Relaxed structures: Fm-3m LaMg3(100) on P63/mmc Mg(10-10)

6 cells of LaMg3(100) on 10 of Mg(10-10), with [011] along [0001]; the film is strained by −0.9% and −0.9% in the plane and +1.0% along its normal. The learned potential PET-MAD placed the film on the substrate, for up to three pairs of terminations. DFT then relaxed up to 6 Å on each side of the interface, with the rest of the substrate held and the rest of the film rigid, and the same atoms of each slab alone.

The strained slab of Fm-3m LaMg3(100) alone (24 La and 72 Mg atoms), relaxed in r2SCAN+rVV10:
96
Lattice="0 10.473 0 -15.7088 0 0 0 0 26.88" pbc="T T F"
La -10.479 3.895 6.774
La -5.245 3.895 6.774
La -0.007 3.897 6.774
La -10.479 9.135 6.773
La -5.244 9.134 6.774
La -0.008 9.132 6.773
Mg -13.1 1.277 7.011
Mg -7.864 1.277 7.013
Mg -2.628 1.277 7.01
Mg -13.1 6.513 7.01
Mg -7.864 6.513 7.01
Mg -2.628 6.514 7.011
Mg -10.483 1.278 8.729
Mg -5.244 1.278 8.729
Mg -0.009 1.278 8.727
Mg -13.097 3.895 8.724
Mg -7.862 3.897 8.725
Mg -2.626 3.895 8.723
Mg -10.481 6.515 8.726
Mg -5.246 6.515 8.727
Mg -0.009 6.515 8.728
Mg -13.097 9.133 8.724
Mg -7.862 9.131 8.725
Mg -2.626 9.133 8.724
La -13.1 1.278 10.62
La -7.863 1.278 10.618
La -2.626 1.278 10.62
Mg -10.48 3.897 10.605
Mg -5.244 3.896 10.605
Mg -0.008 3.896 10.604
La -13.099 6.514 10.619
La -7.863 6.514 10.62
La -2.627 6.514 10.619
Mg -10.48 9.132 10.605
Mg -5.244 9.133 10.605
Mg -0.008 9.133 10.605
Mg -10.481 1.278 12.482
Mg -5.245 1.278 12.482
Mg -0.008 1.278 12.482
Mg -13.099 3.896 12.482
Mg -7.863 3.896 12.482
Mg -2.626 3.896 12.482
Mg -10.481 6.514 12.482
Mg -5.245 6.514 12.482
Mg -0.008 6.514 12.482
Mg -13.099 9.133 12.482
Mg -7.863 9.133 12.482
Mg -2.626 9.133 12.482
Mg -13.099 1.278 14.369
Mg -7.863 1.278 14.369
Mg -2.626 1.278 14.369
La -10.481 3.896 14.369
La -5.245 3.896 14.369
La -0.008 3.896 14.369
Mg -13.099 6.514 14.369
Mg -7.863 6.514 14.369
Mg -2.626 6.514 14.369
La -10.481 9.133 14.369
La -5.245 9.133 14.369
La -0.008 9.133 14.369
Mg -15.707 1.278 16.203
Mg -10.471 1.278 16.203
Mg -5.234 1.278 16.203
Mg -13.095 3.899 16.204
Mg -7.858 3.899 16.204
Mg -2.622 3.899 16.204
Mg -15.707 6.514 16.203
Mg -10.471 6.514 16.203
Mg -5.234 6.514 16.203
Mg -13.095 9.136 16.204
Mg -7.858 9.136 16.204
Mg -2.622 9.136 16.204
La -13.093 1.28 18.064
La -7.856 1.28 18.064
La -2.62 1.28 18.064
Mg -10.478 3.892 18.083
Mg -5.241 3.892 18.083
Mg -0.005 3.892 18.083
La -13.093 6.516 18.064
La -7.856 6.516 18.064
La -2.62 6.516 18.064
Mg -10.478 9.129 18.083
Mg -5.241 9.129 18.083
Mg -0.005 9.129 18.083
Mg -10.478 1.277 20.056
Mg -5.242 1.277 20.056
Mg -0.005 1.277 20.056
Mg -13.092 3.892 20.056
Mg -7.856 3.892 20.056
Mg -2.62 3.892 20.056
Mg -10.478 6.514 20.056
Mg -5.242 6.514 20.056
Mg -0.005 6.514 20.056
Mg -13.092 9.129 20.056
Mg -7.856 9.129 20.056
Mg -2.62 9.129 20.056

The interface (24 La and 172 Mg atoms), relaxed in r2SCAN+rVV10:
196
Lattice="0 10.473 0 -15.7088 0 0 0 0 40.32" pbc="T T F"
Mg -12.571 3.925 6.577
Mg -9.429 3.925 6.577
Mg -6.287 3.925 6.577
Mg -3.146 3.925 6.577
Mg -0.004 3.925 6.577
Mg -12.571 9.161 6.577
Mg -9.429 9.161 6.577
Mg -6.287 9.161 6.577
Mg -3.146 9.161 6.577
Mg -0.004 9.161 6.577
Mg -14.142 1.307 7.34
Mg -11 1.307 7.34
Mg -7.858 1.307 7.34
Mg -4.717 1.307 7.34
Mg -1.575 1.307 7.34
Mg -14.142 6.543 7.34
Mg -11 6.543 7.34
Mg -7.858 6.543 7.34
Mg -4.717 6.543 7.34
Mg -1.575 6.543 7.34
Mg -14.141 3.926 9.267
Mg -10.999 3.926 9.267
Mg -7.857 3.926 9.267
Mg -4.716 3.926 9.267
Mg -1.574 3.926 9.267
Mg -14.141 9.163 9.267
Mg -10.999 9.163 9.267
Mg -7.857 9.163 9.267
Mg -4.716 9.163 9.267
Mg -1.574 9.163 9.267
Mg -12.569 1.31 10.119
Mg -9.427 1.31 10.119
Mg -6.285 1.31 10.119
Mg -3.144 1.31 10.119
Mg -0.002 1.31 10.119
Mg -12.569 6.546 10.119
Mg -9.427 6.546 10.119
Mg -6.285 6.546 10.119
Mg -3.144 6.546 10.119
Mg -0.002 6.546 10.119
Mg -12.567 3.927 11.973
Mg -9.425 3.927 11.973
Mg -6.284 3.927 11.973
Mg -3.142 3.927 11.973
Mg 0 3.927 11.973
Mg -12.567 9.164 11.973
Mg -9.425 9.164 11.973
Mg -6.284 9.164 11.973
Mg -3.142 9.164 11.973
Mg 0 9.164 11.973
Mg -14.138 1.309 12.88
Mg -10.996 1.309 12.88
Mg -7.854 1.309 12.88
Mg -4.713 1.309 12.88
Mg -1.571 1.309 12.88
Mg -14.138 6.546 12.88
Mg -10.996 6.546 12.88
Mg -7.854 6.546 12.88
Mg -4.713 6.546 12.88
Mg -1.571 6.546 12.88
Mg -14.136 3.928 14.694
Mg -10.992 3.928 14.723
Mg -7.861 3.928 14.719
Mg -4.709 3.928 14.69
Mg -1.566 3.928 14.704
Mg -14.135 9.165 14.694
Mg -10.992 9.165 14.723
Mg -7.86 9.165 14.719
Mg -4.709 9.165 14.69
Mg -1.566 9.165 14.704
Mg -6.272 1.311 15.644
Mg -6.272 6.547 15.644
Mg -12.578 1.31 15.658
Mg -9.426 1.31 15.688
Mg -3.139 1.311 15.662
Mg 0.001 1.31 15.67
Mg -12.578 6.547 15.658
Mg -9.426 6.547 15.688
Mg -3.139 6.547 15.662
Mg 0.001 6.547 15.67
Mg -12.608 3.929 17.449
Mg -6.235 3.93 17.428
Mg -3.121 3.929 17.411
Mg -0.009 3.929 17.424
Mg -12.607 9.165 17.448
Mg -6.234 9.167 17.429
Mg -3.12 9.166 17.411
Mg -0.008 9.165 17.424
Mg -9.422 3.929 17.509
Mg -9.422 9.165 17.509
Mg -14.201 1.312 18.545
Mg -11.11 1.31 18.483
Mg -7.728 1.311 18.461
Mg -4.654 1.314 18.513
Mg -1.574 1.309 18.527
Mg -14.202 6.548 18.547
Mg -11.111 6.547 18.483
Mg -7.728 6.547 18.461
Mg -4.654 6.55 18.513
Mg -1.575 6.546 18.527
Mg -14.167 3.93 20.104
Mg -4.67 3.933 20.085
Mg -14.165 9.168 20.104
Mg -4.668 9.169 20.085
Mg -11.091 3.929 20.209
Mg -7.723 3.929 20.188
Mg -1.571 3.927 20.203
Mg -11.09 9.165 20.209
Mg -7.722 9.165 20.188
Mg -1.569 9.164 20.203
Mg -9.395 1.31 20.925
Mg -9.396 6.547 20.925
La -12.436 1.31 22.144
La -6.338 1.311 22.13
La -12.436 6.546 22.144
La -6.338 6.547 22.131
La -1.485 1.309 22.309
La -1.485 6.546 22.309
Mg -9.374 3.928 22.704
Mg -9.374 9.165 22.704
Mg -3.95 3.928 22.833
Mg -3.95 9.164 22.833
Mg -14.772 3.928 22.866
Mg -14.772 9.164 22.865
Mg -9.377 1.31 24.21
Mg -9.377 6.546 24.21
Mg -11.994 3.929 24.313
Mg -6.737 3.929 24.307
Mg -11.994 9.165 24.313
Mg -6.737 9.165 24.307
Mg -14.685 1.31 24.487
Mg -4.046 1.31 24.462
Mg -1.516 3.928 24.477
Mg -14.685 6.546 24.487
Mg -4.046 6.546 24.462
Mg -1.516 9.165 24.477
Mg -11.986 1.31 26.304
Mg -6.75 1.31 26.304
Mg -1.514 1.31 26.304
La -14.604 3.928 26.304
La -9.368 3.928 26.304
La -4.132 3.928 26.304
Mg -11.986 6.546 26.304
Mg -6.75 6.546 26.304
Mg -1.514 6.546 26.304
La -14.604 9.165 26.304
La -9.368 9.165 26.304
La -4.132 9.165 26.304
Mg -14.604 1.31 28.191
Mg -9.368 1.31 28.191
Mg -4.132 1.31 28.191
Mg -11.986 3.928 28.191
Mg -6.75 3.928 28.191
Mg -1.514 3.928 28.191
Mg -14.604 6.546 28.191
Mg -9.368 6.546 28.191
Mg -4.132 6.546 28.191
Mg -11.986 9.165 28.191
Mg -6.75 9.165 28.191
Mg -1.514 9.165 28.191
La -11.989 1.311 30.012
La -6.753 1.311 30.012
La -1.517 1.311 30.012
La -11.989 6.547 30.012
La -6.753 6.547 30.012
La -1.517 6.547 30.012
Mg -14.604 3.928 30.064
Mg -9.368 3.928 30.064
Mg -4.132 3.928 30.064
Mg -14.604 9.164 30.064
Mg -9.368 9.164 30.064
Mg -4.132 9.164 30.064
Mg -14.604 1.314 31.906
Mg -9.368 1.314 31.906
Mg -4.131 1.314 31.906
Mg -11.986 3.927 31.905
Mg -6.75 3.927 31.905
Mg -1.514 3.927 31.905
Mg -14.604 6.551 31.906
Mg -9.368 6.551 31.906
Mg -4.131 6.551 31.906
Mg -11.986 9.163 31.905
Mg -6.75 9.163 31.905
Mg -1.514 9.163 31.905
Mg -11.986 1.305 33.582
Mg -6.75 1.305 33.582
Mg -1.514 1.305 33.582
Mg -11.986 6.541 33.582
Mg -6.75 6.541 33.582
Mg -1.514 6.541 33.582
La -14.604 3.93 33.858
La -9.368 3.93 33.858
La -4.132 3.93 33.858
La -14.604 9.166 33.858
La -9.368 9.166 33.858
La -4.132 9.166 33.858

The strained slab of Fm-3m LaMg3(100) alone (24 La and 72 Mg atoms), relaxed in r2SCAN+rVV10:
96
Lattice="0 10.473 0 -15.7088 0 0 0 0 26.88" pbc="T T F"
Mg -14.601 1.312 6.738
Mg -9.365 1.312 6.738
Mg -4.129 1.312 6.738
Mg -11.981 3.931 6.737
Mg -6.744 3.931 6.737
Mg -1.508 3.931 6.737
Mg -14.601 6.548 6.738
Mg -9.365 6.548 6.738
Mg -4.129 6.548 6.738
Mg -11.981 9.167 6.737
Mg -6.744 9.167 6.737
Mg -1.508 9.167 6.737
La -11.982 1.313 8.802
La -6.746 1.313 8.802
La -1.51 1.313 8.802
Mg -14.6 3.931 8.75
Mg -9.363 3.931 8.75
Mg -4.127 3.931 8.75
La -11.982 6.55 8.802
La -6.746 6.55 8.802
La -1.51 6.55 8.802
Mg -14.6 9.167 8.75
Mg -9.363 9.167 8.75
Mg -4.127 9.167 8.75
Mg -14.6 1.313 10.661
Mg -9.364 1.313 10.661
Mg -4.127 1.313 10.661
Mg -11.982 3.932 10.661
Mg -6.745 3.932 10.661
Mg -1.509 3.932 10.661
Mg -14.6 6.549 10.661
Mg -9.364 6.549 10.661
Mg -4.127 6.549 10.661
Mg -11.982 9.168 10.661
Mg -6.745 9.168 10.661
Mg -1.509 9.168 10.661
Mg -11.982 1.314 12.508
Mg -6.746 1.314 12.508
Mg -1.51 1.314 12.508
La -14.6 3.932 12.508
La -9.364 3.932 12.508
La -4.128 3.932 12.508
Mg -11.982 6.55 12.508
Mg -6.746 6.55 12.508
Mg -1.51 6.55 12.508
La -14.6 9.168 12.508
La -9.364 9.168 12.508
La -4.128 9.168 12.508
Mg -14.6 1.314 14.395
Mg -9.364 1.314 14.395
Mg -4.128 1.314 14.395
Mg -11.982 3.932 14.395
Mg -6.746 3.932 14.395
Mg -1.51 3.932 14.395
Mg -14.6 6.55 14.395
Mg -9.364 6.55 14.395
Mg -4.128 6.55 14.395
Mg -11.982 9.168 14.395
Mg -6.746 9.168 14.395
Mg -1.51 9.168 14.395
La -11.985 1.315 16.216
La -6.749 1.315 16.216
La -1.513 1.315 16.216
La -11.985 6.551 16.216
La -6.749 6.551 16.216
La -1.513 6.551 16.216
Mg -14.6 3.931 16.268
Mg -9.364 3.931 16.268
Mg -4.128 3.931 16.268
Mg -14.6 9.168 16.268
Mg -9.364 9.168 16.268
Mg -4.128 9.168 16.268
Mg -14.6 1.318 18.11
Mg -9.364 1.318 18.11
Mg -4.127 1.318 18.11
Mg -11.982 3.93 18.109
Mg -6.746 3.93 18.109
Mg -1.51 3.93 18.109
Mg -14.6 6.554 18.11
Mg -9.364 6.554 18.11
Mg -4.127 6.554 18.11
Mg -11.982 9.167 18.109
Mg -6.746 9.167 18.109
Mg -1.51 9.167 18.109
Mg -11.982 1.308 19.786
Mg -6.746 1.308 19.786
Mg -1.509 1.308 19.786
Mg -11.982 6.545 19.786
Mg -6.746 6.545 19.786
Mg -1.509 6.545 19.786
La -14.6 3.933 20.062
La -9.364 3.933 20.062
La -4.128 3.933 20.062
La -14.6 9.17 20.062
La -9.364 9.17 20.062
La -4.128 9.17 20.062
